Relaxed structures: Fm-3m Ni(111) on Fm-3m MgO(100)

5 cells of Ni(111) on 3 of MgO(100), with [1-21] along [001]; the film is strained by +2.4% and −1.5% in the plane and −0.5% along its normal. The learned potential PET-MAD placed the film on the substrate, for up to three pairs of terminations. DFT then relaxed up to 6 Å on each side of the interface, with the rest of the substrate held and the rest of the film rigid, and the same atoms of each slab alone.

The interface (Mg27Ni30O27), relaxed in r2SCAN+rVV10:
84
Lattice="2.9591 2.9591 0 -5.9181 2.9591 0 0 0 43.2" pbc="T T F"
O -1.482 1.479 6.91
O 1.477 1.479 6.91
Mg -2.962 2.959 6.926
Mg -0.003 2.959 6.926
Mg 2.956 2.959 6.926
O -1.482 4.438 6.91
Mg -1.482 1.479 9.014
Mg 1.477 1.479 9.014
O -2.962 2.958 9.033
O -0.003 2.958 9.033
O 2.956 2.958 9.033
Mg -1.482 4.439 9.014
O -1.481 1.479 11.126
O 1.478 1.479 11.126
Mg -2.961 2.959 11.109
Mg -0.002 2.959 11.109
Mg 2.957 2.959 11.109
O -1.481 4.438 11.126
O 0 0 13.209
Mg -1.479 1.48 13.209
Mg 1.48 1.48 13.209
O -2.959 2.959 13.209
O 0 2.959 13.209
Mg -1.479 4.439 13.209
Mg 0 0 15.301
O -1.479 1.48 15.301
O 1.48 1.48 15.301
Mg -2.959 2.959 15.301
Mg 0 2.959 15.301
O -1.479 4.439 15.301
O 0 0 17.393
Mg -1.479 1.48 17.393
Mg 1.48 1.48 17.393
O -2.959 2.959 17.393
O 0 2.959 17.393
Mg -1.479 4.439 17.393
O -1.503 1.455 19.504
O 1.455 1.456 19.504
Mg -2.983 2.935 19.502
Mg -0.024 2.935 19.504
Mg 2.935 2.936 19.504
O -1.504 4.415 19.504
Mg -1.526 1.432 21.614
Mg 1.432 1.434 21.613
O -3.007 2.91 21.612
O -0.052 2.916 21.617
Mg -1.529 4.391 21.61
O -3.004 5.868 21.617
O -1.57 1.425 23.713
Mg -3.031 2.892 23.711
Mg -0.056 2.884 23.749
O -4.496 4.353 23.699
Mg 2.885 2.904 23.754
O -1.557 4.359 23.776
Ni -1.697 4.172 25.965
Ni -2.246 1.736 26.151
Ni -4.122 3.607 26.186
Ni 0.065 2.354 26.379
Ni 2.418 2.96 26.39
Ni -3.701 2.15 28.116
Ni -1.355 2.768 28.194
Ni -3.084 4.499 28.205
Ni 0.455 0.964 28.288
Ni 1.024 3.353 28.282
Ni -0.939 1.381 30.232
Ni 1.442 1.96 30.233
Ni -5.064 2.538 30.212
Ni -2.715 3.14 30.2
Ni -0.359 3.75 30.21
Ni -2.288 1.793 32.214
Ni 0.079 2.384 32.214
Ni 2.446 2.976 32.214
Ni -4.064 3.568 32.214
Ni -1.696 4.16 32.214
Ni 0.474 1.004 34.207
Ni -3.669 2.187 34.207
Ni -1.302 2.779 34.207
Ni 1.065 3.371 34.207
Ni -3.077 4.554 34.207
Ni -0.907 1.398 36.201
Ni 1.46 1.99 36.201
Ni -5.05 2.582 36.201
Ni -2.683 3.173 36.201
Ni -0.316 3.765 36.201

The strained slab of Fm-3m Ni(111) alone (Ni30), relaxed in r2SCAN+rVV10:
30
Lattice="2.9591 2.9591 0 -5.9181 2.9591 0 0 0 23.04" pbc="T T F"
Ni -2.451 1.632 6.548
Ni -0.083 2.224 6.548
Ni 2.284 2.816 6.548
Ni -4.226 3.408 6.548
Ni -1.859 3.999 6.548
Ni 0.316 0.846 8.523
Ni -3.827 2.03 8.523
Ni -1.459 2.622 8.523
Ni 0.908 3.213 8.523
Ni -3.235 4.397 8.523
Ni -1.058 1.249 10.516
Ni 1.309 1.841 10.516
Ni -2.834 3.025 10.516
Ni -0.466 3.617 10.516
Ni -2.242 5.392 10.516
Ni -2.437 1.645 12.517
Ni -0.069 2.237 12.517
Ni 2.298 2.829 12.517
Ni -4.212 3.421 12.517
Ni -1.845 4.013 12.517
Ni 0.325 0.856 14.51
Ni -3.817 2.04 14.51
Ni -1.45 2.632 14.51
Ni 0.917 3.224 14.51
Ni -3.226 4.407 14.51
Ni -1.056 1.251 16.503
Ni 1.312 1.843 16.503
Ni -2.831 3.026 16.503
Ni -0.464 3.618 16.503
Ni -2.239 5.394 16.503
